Relaxed structures: Fm-3m Ir(110) on R-3m HgIn(11-20)

8 cells of Ir(110) on 3 of HgIn(11-20), with [3-32] along [1-102]; the film is strained by +2.8% and −3.4% in the plane and +0.7% along its normal. The learned potential PET-MAD placed the film on the substrate, for up to three pairs of terminations. DFT then relaxed up to 6 Å on each side of the interface, with the rest of the substrate held and the rest of the film rigid, and the same atoms of each slab alone.

The interface (Hg21In21Ir72), relaxed in r2SCAN+rVV10:
114
Lattice="6.8356 5.7083 0 -7.6127 5.7083 0 0 0 38.4" pbc="T T F"
Hg -0.002 0.009 7.559
Hg -2.799 5.718 7.559
Hg 2.017 5.718 7.559
In -3.8 2.861 7.72
In 1.016 2.861 7.72
In -1.78 8.569 7.72
Hg -1.392 2.863 9.43
Hg 3.424 2.863 9.43
Hg 0.627 8.571 9.43
In -5.203 5.717 9.467
In -0.387 5.717 9.467
In 4.429 5.717 9.467
Hg 0.001 0.002 11.249
Hg -2.796 5.71 11.249
Hg 2.021 5.71 11.249
In -3.801 2.854 11.255
In 1.015 2.854 11.255
In -1.782 8.562 11.255
Hg -1.398 2.854 13.011
Hg 3.418 2.854 13.011
In -5.205 5.708 13.011
In -0.388 5.708 13.011
In 4.428 5.708 13.011
Hg 0.621 8.562 13.011
Hg -3.204 4.85 14.971
Hg 1.955 5.607 14.986
Hg -0.418 11.066 15.233
In 0.204 3.382 15.438
In -2.842 9.664 15.432
In 4.004 7.655 15.453
In -1.167 7.05 15.571
In -5.076 7.236 15.689
Hg 1.266 8.644 16.02
Hg -2.016 4.94 17.636
Hg -1.044 1.984 17.668
Hg 3.522 5.22 17.736
Hg -3.121 8.012 17.735
Hg -1.087 10.664 18.313
In 1.155 3.755 18.512
In -5.149 5.894 18.473
In -0.089 7.29 18.481
In 2.832 8.141 18.503
Ir 0.441 1.59 20.049
Ir 1.973 5.91 20.016
Ir 4.644 6.596 20.045
Ir 0.812 9.454 20.038
Ir -3.338 4.497 20.066
Ir -0.707 5.163 20.074
Ir -4.514 8.059 20.088
Ir -1.875 8.73 20.086
Ir -1.461 3.031 21.403
Ir 1.199 3.75 21.415
Ir 3.862 4.48 21.411
Ir -5.254 5.898 21.421
Ir -2.607 6.617 21.423
Ir 0.045 7.315 21.422
Ir 2.734 8.042 21.419
Ir -1.103 10.88 21.423
Ir 1.952 5.898 22.736
Ir 4.619 6.607 22.749
Ir 0.82 9.461 22.742
Ir 0.448 1.609 22.75
Ir -3.36 4.467 22.754
Ir -0.705 5.177 22.752
Ir -4.515 8.043 22.761
Ir -1.842 8.751 22.763
Ir -1.459 3.039 24.129
Ir 1.2 3.756 24.137
Ir 3.86 4.471 24.132
Ir -5.263 5.893 24.137
Ir -2.606 6.609 24.135
Ir 0.056 7.32 24.134
Ir 2.716 8.033 24.136
Ir -1.088 10.89 24.134
Ir 0.444 1.614 25.497
Ir -3.362 4.468 25.497
Ir -0.702 5.182 25.497
Ir 1.959 5.895 25.497
Ir 4.619 6.609 25.497
Ir -4.508 8.036 25.497
Ir -1.848 8.749 25.497
Ir 0.813 9.463 25.497
Ir -1.459 3.041 26.818
Ir 1.202 3.754 26.818
Ir 3.862 4.468 26.818
Ir -5.265 5.895 26.818
Ir -2.605 6.608 26.818
Ir 0.056 7.322 26.818
Ir 2.716 8.036 26.818
Ir -1.09 10.89 26.818
Ir 0.447 1.612 28.205
Ir -3.359 4.466 28.205
Ir -0.699 5.179 28.205
Ir 1.962 5.893 28.205
Ir 4.622 6.606 28.205
Ir -4.505 8.034 28.205
Ir -1.844 8.747 28.205
Ir 0.816 9.461 28.205
Ir -1.453 3.039 29.604
Ir 1.207 3.753 29.604
Ir 3.868 4.466 29.604
Ir -5.259 5.893 29.604
Ir -2.599 6.607 29.604
Ir 0.062 7.32 29.604
Ir 2.722 8.034 29.604
Ir -1.084 10.888 29.604
Ir 0.45 1.612 30.822
Ir -3.357 4.466 30.822
Ir -0.696 5.179 30.822
Ir 1.964 5.893 30.822
Ir 4.625 6.607 30.822
Ir -4.503 8.034 30.822
Ir -1.842 8.747 30.822
Ir 0.819 9.461 30.822

The strained slab of Fm-3m Ir(110) alone (Ir72), relaxed in r2SCAN+rVV10:
72
Lattice="6.8356 5.7083 0 -7.6127 5.7083 0 0 0 24" pbc="T T F"
Ir 0.436 1.629 6.67
Ir -3.372 4.483 6.67
Ir -0.71 5.197 6.67
Ir 1.95 5.91 6.671
Ir 4.61 6.624 6.67
Ir -4.517 8.051 6.671
Ir -1.857 8.764 6.67
Ir 0.805 9.478 6.671
Ir -1.469 3.056 7.889
Ir 1.191 3.77 7.89
Ir 3.853 4.483 7.89
Ir -5.275 5.91 7.89
Ir -2.614 6.624 7.89
Ir 0.045 7.338 7.89
Ir 2.707 8.051 7.89
Ir -1.1 10.905 7.89
Ir 0.434 1.629 9.29
Ir -3.373 4.483 9.29
Ir -0.712 5.197 9.29
Ir 1.949 5.91 9.29
Ir 4.609 6.624 9.29
Ir -4.518 8.051 9.29
Ir -1.858 8.765 9.29
Ir 0.803 9.478 9.29
Ir -1.469 3.056 10.659
Ir 1.191 3.77 10.658
Ir 3.852 4.483 10.659
Ir -5.275 5.91 10.658
Ir -2.615 6.624 10.659
Ir 0.045 7.337 10.659
Ir 2.706 8.051 10.658
Ir -1.1 10.905 10.659
Ir 0.433 1.629 12.008
Ir -3.373 4.484 12.008
Ir -0.713 5.197 12.008
Ir 1.948 5.911 12.008
Ir 4.608 6.624 12.008
Ir -4.519 8.051 12.008
Ir -1.859 8.765 12.008
Ir 0.802 9.478 12.008
Ir -1.47 3.056 13.329
Ir 1.191 3.77 13.329
Ir 3.851 4.483 13.329
Ir -5.276 5.91 13.329
Ir -2.616 6.624 13.329
Ir 0.045 7.337 13.329
Ir 2.705 8.051 13.329
Ir -1.101 10.905 13.329
Ir 0.436 1.627 14.715
Ir -3.37 4.481 14.715
Ir -0.709 5.195 14.715
Ir 1.951 5.908 14.715
Ir 4.612 6.622 14.715
Ir -4.516 8.049 14.715
Ir -1.855 8.762 14.715
Ir 0.805 9.476 14.715
Ir -1.464 3.054 16.115
Ir 1.197 3.768 16.115
Ir 3.857 4.481 16.115
Ir -5.27 5.909 16.115
Ir -2.61 6.622 16.115
Ir 0.051 7.336 16.115
Ir 2.711 8.049 16.115
Ir -1.095 10.903 16.115
Ir 0.439 1.627 17.332
Ir -3.368 4.481 17.332
Ir -0.707 5.195 17.332
Ir 1.953 5.908 17.332
Ir 4.614 6.622 17.332
Ir -4.513 8.049 17.332
Ir -1.853 8.762 17.332
Ir 0.808 9.476 17.332
